Relaxed structures: C2/m CuAl(11-2) on P63/mmc MoS2(0001)

2 cells of CuAl(11-2) on 12 of MoS2(0001), with [1-10] along [11-20]; the film is strained by +0.8% and −3.4% in the plane and +1.0% along its normal. The learned potential PET-MAD placed the film on the substrate, for up to three pairs of terminations. DFT then relaxed up to 6 Å on each side of the interface, with the rest of the substrate held and the rest of the film rigid, and the same atoms of each slab alone.

The interface (50 Al, 50 Cu, 48 Mo and 96 S atoms), relaxed in r2SCAN+rVV10:
244
Lattice="-6.3495 0 0 0 -16.4966 0 0 0 50.4" pbc="T T F"
S -4.763 -15.579 7.434
S -1.589 -15.579 7.434
S -3.176 -12.829 7.434
S -0.001 -12.829 7.434
S -4.763 -10.08 7.434
S -1.589 -10.08 7.434
S -3.176 -7.33 7.434
S -0.001 -7.33 7.434
S -4.763 -4.581 7.434
S -1.589 -4.581 7.434
S -3.176 -1.832 7.434
S -0.001 -1.832 7.434
Mo -3.177 -14.663 8.989
Mo -0.002 -14.663 8.989
Mo -4.764 -11.914 8.989
Mo -1.59 -11.914 8.989
Mo -3.177 -9.164 8.989
Mo -0.002 -9.164 8.989
Mo -4.764 -6.415 8.989
Mo -1.59 -6.415 8.989
Mo -3.177 -3.666 8.989
Mo -0.002 -3.666 8.989
Mo -4.764 -0.916 8.989
Mo -1.59 -0.916 8.989
S -4.764 -15.578 10.545
S -1.589 -15.578 10.545
S -3.177 -12.829 10.545
S -0.002 -12.829 10.545
S -4.764 -10.079 10.545
S -1.589 -10.079 10.545
S -3.177 -7.33 10.545
S -0.002 -7.33 10.545
S -4.764 -4.58 10.545
S -1.589 -4.58 10.545
S -3.177 -1.831 10.545
S -0.002 -1.831 10.545
S -3.175 -14.664 13.595
S 0 -14.664 13.595
S -4.762 -11.914 13.595
S -1.587 -11.914 13.595
S -3.175 -9.165 13.595
S 0 -9.165 13.595
S -4.762 -6.415 13.595
S -1.587 -6.415 13.595
S -3.175 -3.666 13.595
S 0 -3.666 13.595
S -4.762 -0.916 13.595
S -1.587 -0.916 13.595
Mo -4.762 -15.58 15.15
Mo -1.587 -15.58 15.15
Mo -3.175 -12.831 15.15
Mo 0 -12.831 15.15
Mo -4.762 -10.081 15.15
Mo -1.587 -10.081 15.15
Mo -3.175 -7.332 15.15
Mo 0 -7.332 15.15
Mo -4.762 -4.582 15.15
Mo -1.587 -4.582 15.15
Mo -3.175 -1.833 15.15
Mo 0 -1.833 15.15
S -3.175 -14.664 16.706
S 0 -14.664 16.706
S -4.762 -11.914 16.706
S -1.587 -11.914 16.706
S -3.175 -9.165 16.706
S 0 -9.165 16.706
S -4.762 -6.415 16.706
S -1.587 -6.415 16.706
S -3.175 -3.666 16.706
S 0 -3.666 16.706
S -4.762 -0.916 16.706
S -1.587 -0.916 16.706
S -4.762 -15.58 19.796
S -1.587 -15.58 19.796
S -3.175 -12.831 19.796
S 0 -12.831 19.796
S -4.762 -10.081 19.796
S -1.587 -10.081 19.796
S -3.175 -7.332 19.796
S 0 -7.332 19.796
S -4.762 -4.582 19.796
S -1.587 -4.582 19.796
S -3.175 -1.833 19.796
S 0 -1.833 19.796
Mo -3.175 -14.664 21.351
Mo 0 -14.664 21.351
Mo -4.762 -11.914 21.351
Mo -1.587 -11.914 21.351
Mo -3.175 -9.165 21.351
Mo 0 -9.165 21.351
Mo -4.762 -6.415 21.351
Mo -1.587 -6.415 21.351
Mo -3.175 -3.666 21.351
Mo 0 -3.666 21.351
Mo -4.762 -0.916 21.351
Mo -1.587 -0.916 21.351
S -4.762 -15.58 22.907
S -1.587 -15.58 22.907
S -3.175 -12.831 22.907
S 0 -12.831 22.907
S -4.762 -10.081 22.907
S -1.587 -10.081 22.907
S -3.175 -7.332 22.907
S 0 -7.332 22.907
S -4.762 -4.582 22.907
S -1.587 -4.582 22.907
S -3.175 -1.833 22.907
S 0 -1.833 22.907
S -3.182 -14.669 25.943
S -0.022 -14.688 25.938
S -4.818 -11.914 25.923
S -1.66 -11.918 25.925
S -3.236 -9.157 25.949
S -4.739 -0.923 25.945
S -0.062 -9.157 25.96
S -4.797 -6.424 25.97
S -1.637 -6.421 25.98
S -6.348 -3.683 25.961
S -3.176 -3.668 25.967
S -1.581 -0.927 25.965
Mo -4.761 -15.576 27.496
Mo -1.597 -15.584 27.513
Mo -3.241 -12.834 27.495
Mo -0.057 -12.836 27.461
Mo -4.821 -10.095 27.497
Mo -1.66 -10.097 27.492
Mo -3.232 -7.347 27.535
Mo -0.044 -7.325 27.523
Mo -4.768 -4.592 27.524
Mo -1.593 -4.584 27.527
Mo -6.324 -1.839 27.497
Mo -3.164 -1.836 27.522
S -1.64 -11.931 29.05
S -3.19 -14.658 29.068
S -0.004 -14.641 29.068
S -4.88 -11.922 29.05
S -3.241 -9.209 29.074
S -0.071 -9.181 29.068
S -4.826 -6.422 29.111
S -1.629 -6.416 29.109
S -6.331 -3.661 29.084
S -3.177 -3.67 29.08
S -4.756 -0.893 29.058
S -1.529 -0.921 29.11
Cu -5.73 -11.811 31.295
Cu -5.939 -3.573 31.313
Al -0.067 -9.474 31.501
Al -0.33 -1.233 31.488
Al -6.015 -14.174 31.62
Al -5.869 -5.954 31.654
Cu -4.519 -16.282 31.834
Al -3.866 -10.43 31.795
Al -4.033 -2.235 31.842
Cu -4.348 -7.971 31.889
Al -2.364 -14.883 32.208
Cu -3.696 -12.886 32.16
Al -2.253 -6.566 32.191
Cu -3.758 -4.654 32.153
Al -1.531 -11.704 32.442
Al -1.633 -3.445 32.578
Cu -2.224 -9.051 32.702
Cu -2.406 -0.807 32.75
Cu -0.331 -15.944 33.155
Cu -0.251 -7.695 33.162
Cu -4.596 -14.635 33.766
Al -5.324 -12.107 33.811
Cu -4.593 -6.389 33.835
Al -5.401 -3.904 33.816
Al -4.56 -8.819 34.185
Al -4.631 -0.562 34.185
Cu -3.138 -10.82 34.347
Cu -3.23 -2.597 34.369
Al -2.782 -13.253 34.467
Al -2.812 -5.016 34.502
Cu -2.38 -15.676 34.71
Cu -2.365 -7.441 34.682
Al -0.941 -9.478 34.771
Al -1.002 -1.248 34.752
Al -0.223 -14.346 35.142
Cu -0.964 -11.91 35.176
Al -0.233 -6.11 35.166
Cu -1.01 -3.662 35.213
Cu -5.309 -10.532 35.789
Cu -5.341 -2.285 35.788
Al -4.078 -14.979 36.343
Cu -3.283 -9.189 36.344
Cu -3.298 -0.935 36.33
Al -4.065 -6.753 36.355
Al -3.305 -11.615 36.756
Al -3.305 -3.367 36.756
Cu -1.871 -13.636 36.898
Cu -1.871 -5.387 36.898
Al -1.481 -16.083 37.053
Al -1.481 -7.834 37.053
Cu -1.093 -10.285 37.202
Cu -1.093 -2.037 37.202
Al -6.009 -12.304 37.347
Al -6.009 -4.056 37.347
Al -5.269 -8.93 37.734
Al -5.269 -0.681 37.734
Cu -6.033 -14.729 37.758
Cu -6.033 -6.481 37.758
Cu -3.996 -13.385 38.296
Cu -3.996 -5.136 38.296
Cu -1.966 -12.011 38.851
Al -2.757 -9.578 38.893
Cu -1.966 -3.763 38.851
Al -2.757 -1.33 38.893
Al -1.996 -14.443 39.31
Al -1.996 -6.195 39.31
Cu -0.574 -16.488 39.4
Cu -0.574 -8.24 39.4
Al -0.189 -10.653 39.622
Al -0.189 -2.405 39.622
Cu -6.112 -13.102 39.718
Cu -6.112 -4.853 39.718
Al -4.695 -15.118 39.887
Al -4.695 -6.87 39.887
Al -3.983 -11.777 40.243
Al -3.983 -3.529 40.243
Cu -4.715 -9.316 40.302
Cu -4.715 -1.067 40.302
Cu -2.643 -16.285 40.852
Cu -2.643 -8.037 40.852
Cu -0.638 -14.844 41.363
Al -1.414 -12.409 41.386
Cu -0.638 -6.596 41.363
Al -1.414 -4.161 41.386
Al -0.564 -8.951 41.932
Al -0.564 -0.702 41.932
Cu -5.605 -11.03 41.994
Cu -5.605 -2.782 41.994
Cu -4.835 -15.874 42.22
Cu -4.835 -7.625 42.22
Al -5.368 -13.435 42.342
Al -5.368 -5.187 42.342
Al -2.867 -14.437 42.405
Al -2.867 -6.189 42.405
Al -3.47 -9.67 42.545
Al -3.47 -1.422 42.545
Cu -3.441 -12.089 42.702
Cu -3.441 -3.84 42.702
Cu -1.422 -10.804 43.156
Cu -1.422 -2.556 43.156

The strained slab of C2/m CuAl(11-2) alone (50 Al and 50 Cu atoms), relaxed in r2SCAN+rVV10:
100
Lattice="-6.3495 0 0 0 -16.4966 0 0 0 25.6" pbc="T T F"
Cu -5.831 -11.835 6.923
Cu -5.831 -3.587 6.923
Al -5.937 -14.187 7.206
Al -3.918 -10.474 7.216
Al -0.093 -9.538 7.205
Al -5.937 -5.939 7.205
Al -3.918 -2.226 7.217
Al -0.093 -1.29 7.205
Cu -4.428 -16.233 7.371
Cu -4.428 -7.985 7.371
Cu -3.756 -12.928 7.62
Cu -3.756 -4.68 7.62
Al -2.319 -14.865 7.738
Al -2.319 -6.617 7.738
Al -1.602 -11.754 8.006
Al -1.602 -3.506 8.006
Cu -2.315 -9.072 8.218
Cu -2.315 -0.824 8.218
Cu -0.302 -15.939 8.736
Cu -0.302 -7.69 8.736
Cu -4.598 -14.653 9.351
Al -5.351 -12.131 9.364
Cu -4.598 -6.405 9.351
Al -5.351 -3.883 9.364
Al -4.603 -8.857 9.669
Al -4.603 -0.609 9.669
Cu -3.171 -10.847 9.857
Cu -3.171 -2.599 9.857
Al -2.801 -13.272 9.998
Al -2.801 -5.024 9.998
Cu -2.381 -15.704 10.217
Cu -2.381 -7.456 10.217
Al -0.974 -9.515 10.276
Al -0.974 -1.267 10.276
Al -0.23 -14.356 10.697
Cu -0.996 -11.927 10.74
Al -0.23 -6.107 10.697
Cu -0.996 -3.679 10.74
Cu -5.327 -10.545 11.326
Cu -5.327 -2.296 11.326
Cu -3.297 -9.2 11.845
Cu -3.297 -0.952 11.845
Al -4.078 -15 11.871
Al -4.078 -6.752 11.871
Al -3.312 -11.63 12.28
Al -3.312 -3.382 12.28
Cu -1.878 -13.651 12.422
Cu -1.878 -5.403 12.422
Al -1.488 -16.098 12.577
Al -1.488 -7.85 12.577
Cu -1.1 -10.3 12.726
Cu -1.1 -2.052 12.726
Al -6.016 -12.319 12.871
Al -6.016 -4.071 12.871
Cu -6.04 -14.744 13.282
Al -5.276 -8.945 13.258
Cu -6.04 -6.496 13.282
Al -5.276 -0.697 13.258
Cu -4.003 -13.4 13.821
Cu -4.003 -5.152 13.821
Cu -1.973 -12.026 14.375
Al -2.764 -9.594 14.417
Cu -1.973 -3.778 14.375
Al -2.764 -1.345 14.417
Al -2.003 -14.458 14.834
Al -2.003 -6.21 14.834
Cu -0.581 -8.255 14.925
Cu -0.581 -0.007 14.925
Al -0.196 -10.669 15.146
Al -0.196 -2.42 15.146
Cu -6.119 -13.117 15.243
Cu -6.119 -4.869 15.243
Al -4.702 -15.134 15.411
Al -4.702 -6.885 15.411
Al -3.99 -11.792 15.767
Cu -4.722 -9.331 15.826
Al -3.99 -3.544 15.767
Cu -4.722 -1.083 15.826
Cu -2.65 -16.301 16.376
Cu -2.65 -8.052 16.376
Cu -0.645 -14.86 16.887
Al -1.421 -12.424 16.91
Cu -0.645 -6.611 16.887
Al -1.421 -4.176 16.91
Cu -5.612 -11.046 17.518
Al -0.571 -8.966 17.456
Cu -5.612 -2.797 17.518
Al -0.571 -0.718 17.456
Cu -4.842 -15.889 17.744
Cu -4.842 -7.641 17.744
Al -2.874 -14.452 17.929
Al -5.375 -13.451 17.867
Al -2.874 -6.204 17.929
Al -5.375 -5.202 17.867
Al -3.477 -9.686 18.069
Al -3.477 -1.438 18.069
Cu -3.448 -12.104 18.227
Cu -3.448 -3.856 18.227
Cu -1.429 -10.82 18.68
Cu -1.429 -2.572 18.68
